Relaxed surfaces of TiSc3O6 (Ia-3)

Miller indices refer to the conventional cell with roughly a = 9.8 Å. A slab's termination, or an adsorbate's site, needn't be the most stable one. Unless it was free, the lattice is the bulk crystal's, which may come from another functional.

A (111) slab (96 O, 48 Sc and 16 Ti atoms, net moment 16 μB), relaxed in r2SCAN:
160
Lattice="13.8105 0 0 6.9053 11.9603 0 0 0 25.3132" pbc="T T F"
O 13.824 1.867 7.501
O 8.515 11.015 7.501
O 19.092 11.039 7.501
O 3.513 1.795 7.757
O 10.5 2.145 7.757
O 6.703 8.021 7.757
O 6.707 2.002 7.873
O 8.723 4.808 7.873
O 5.285 5.151 7.873
O 11.823 4.809 7.967
O 17.544 7.835 7.967
O 12.064 11.277 7.967
Ti 0 0 8.259
Sc 8.65 2.723 8.264
Sc 4.938 3.108 8.264
Sc 7.128 6.13 8.264
Sc 10.692 0.168 8.358
Sc 1.705 2.616 8.358
Sc 8.319 9.175 8.358
Ti 6.755 0.165 8.505
Sc 12.313 2.836 8.494
Ti 10.29 5.767 8.505
Ti 3.671 6.028 8.505
Sc 19.008 9.245 8.494
Sc 10.111 11.839 8.494
Sc 13.479 5.825 8.771
Sc 15.837 8.761 8.771
Sc 12.115 9.335 8.771
O 15.295 6.745 8.859
O 12.005 7.302 8.859
O 14.132 9.873 8.859
O 8.707 0.682 9.04
O 3.142 4.079 9.04
O 8.867 7.199 9.04
O 14.103 3.912 9.216
O 10.147 9.751 9.216
O 17.181 10.258 9.216
O 1.568 0.94 9.428
O 12.213 0.888 9.428
O 6.935 10.132 9.428
O 5.353 3.009 10.255
O 8.528 3.131 10.255
O 6.835 5.82 10.255
O 6.598 0.069 10.517
O 10.452 5.68 10.517
O 3.666 6.212 10.517
O 11.964 3.277 10.662
O 18.801 8.722 10.662
O 10.666 11.921 10.662
O 13.509 5.987 10.79
O 15.681 8.706 10.79
O 12.241 9.228 10.79
Sc 8.399 1.125 11.053
Sc 3.68 4.124 11.053
Sc 15.504 6.65 11.055
Sc 8.637 6.712 11.053
Sc 11.817 7.169 11.055
Sc 14.11 10.102 11.055
Ti 13.788 3.933 11.243
Ti 10.323 10.014 11.243
Ti 17.321 9.974 11.243
Ti 6.905 3.987 11.26
Sc 1.968 0.837 11.431
Sc 5.145 1.268 11.444
Sc 12.102 1.286 11.431
Sc 10.139 3.822 11.444
Sc 5.431 6.87 11.444
Sc 6.646 9.837 11.431
O 14.053 1.972 11.728
O 8.492 10.764 11.728
O 18.886 11.185 11.728
O 15.64 4.688 11.836
O 10.051 8.032 11.836
O 15.741 11.2 11.836
O 10.124 1.766 12.003
O 3.373 2.31 12.003
O 7.219 7.884 12.003
O 6.957 2.165 12.227
O 5.301 4.853 12.227
O 8.457 4.943 12.227
O 12.258 7.018 13.086
O 15.414 7.107 13.086
O 13.759 9.796 13.086
O 13.496 4.076 13.31
O 17.343 9.65 13.31
O 10.592 10.194 13.31
O 4.975 0.76 13.478
O 10.665 3.928 13.478
O 5.076 7.272 13.478
O 1.829 0.776 13.585
O 12.224 1.197 13.585
O 6.662 9.988 13.585
Sc 14.07 2.123 13.882
Sc 15.285 5.09 13.869
Sc 10.576 8.138 13.869
Sc 8.614 10.674 13.882
Sc 15.57 10.692 13.869
Sc 18.747 11.124 13.882
Ti 10.393 1.947 14.07
Ti 3.395 1.986 14.07
Ti 6.928 8.027 14.07
Ti 13.811 7.974 14.053
Sc 6.606 1.858 14.258
Sc 8.899 4.792 14.258
Sc 12.079 5.248 14.26
Sc 5.211 5.311 14.258
Sc 17.036 7.837 14.26
Sc 12.316 10.835 14.26
O 8.475 2.733 14.523
O 5.034 3.254 14.523
O 7.206 5.973 14.523
O 10.049 0.039 14.651
O 1.914 3.238 14.651
O 8.752 8.683 14.651
O 17.05 5.748 14.796
O 10.263 6.281 14.796
O 14.118 11.892 14.796
O 13.881 6.14 15.058
O 12.188 8.829 15.058
O 15.363 8.951 15.058
O 13.781 1.828 15.885
O 19.148 11.02 15.885
O 8.503 11.072 15.885
O 3.534 1.703 16.097
O 10.569 2.21 16.097
O 6.613 8.048 16.097
O 11.849 4.761 16.273
O 17.573 7.881 16.273
O 12.009 11.278 16.273
O 6.584 2.087 16.455
Sc 8.6 2.626 16.542
Sc 4.879 3.199 16.542
O 8.711 4.658 16.455
O 5.421 5.215 16.455
Sc 7.237 6.135 16.542
Sc 10.605 0.121 16.819
Sc 1.708 2.715 16.819
Ti 17.045 5.932 16.808
Ti 10.425 6.193 16.808
Sc 8.403 9.124 16.819
Ti 13.961 11.795 16.808
Sc 12.397 2.785 16.955
Sc 13.588 5.831 17.049
Sc 15.777 8.852 17.049
Sc 12.066 9.238 17.049
Sc 19.011 9.344 16.955
Sc 10.024 11.792 16.955
Ti 0 0 17.054
O 8.652 0.684 17.346
O 3.171 4.126 17.346
O 8.893 7.151 17.346
O 15.43 6.81 17.44
O 11.993 7.153 17.44
O 14.008 9.958 17.44
O 14.013 3.94 17.556
O 10.216 9.815 17.556
O 17.203 10.165 17.556
O 1.623 0.921 17.812
O 12.201 0.945 17.812
O 6.891 10.094 17.812
